Relaxed structures from a DFT study of gaseous BCl(PH3); name: chloro(phosphine)boron

They can include metastable forms and fragments. An ion may have rearranged or come apart. Learned potentials proposed many of the starting structures.

The neutral form of BCl(PH3) (1 B, 1 Cl, 3 H and 1 P atoms, singlet), relaxed in ωB97X-D3(BJ):
6
pbc="F F F"
B 0.028 0.133 2.091
Cl 1.368 -0.7 2.77
P 0.02 -0.092 -0.867
H 0.111 -0.257 -2.275
H -0.169 1.307 -0.921
H -1.359 -0.392 -0.8

The cation of BCl(PH3) (1 B, 1 Cl, 3 H and 1 P atoms, charge +1, doublet), relaxed in ωB97X-D3(BJ):
6
pbc="F F F"
B 0.093 0.046 1.382
Cl 1.31 -0.721 2.211
P -0.237 0.121 -0.521
H 0.626 -0.534 -1.418
H -0.269 1.468 -0.9
H -1.522 -0.381 -0.755

The anion of BCl(PH3) (1 B, 1 Cl, 3 H and 1 P atoms, charge -1, doublet), relaxed in ωB97X-D3(BJ):
6
pbc="F F F"
B 0.294 0.442 0.666
Cl 2.016 0.012 1.268
P -0.35 -0.766 -0.696
H -1.647 -0.214 -0.883
H 0.154 -0.209 -1.909
H -0.466 0.735 1.554
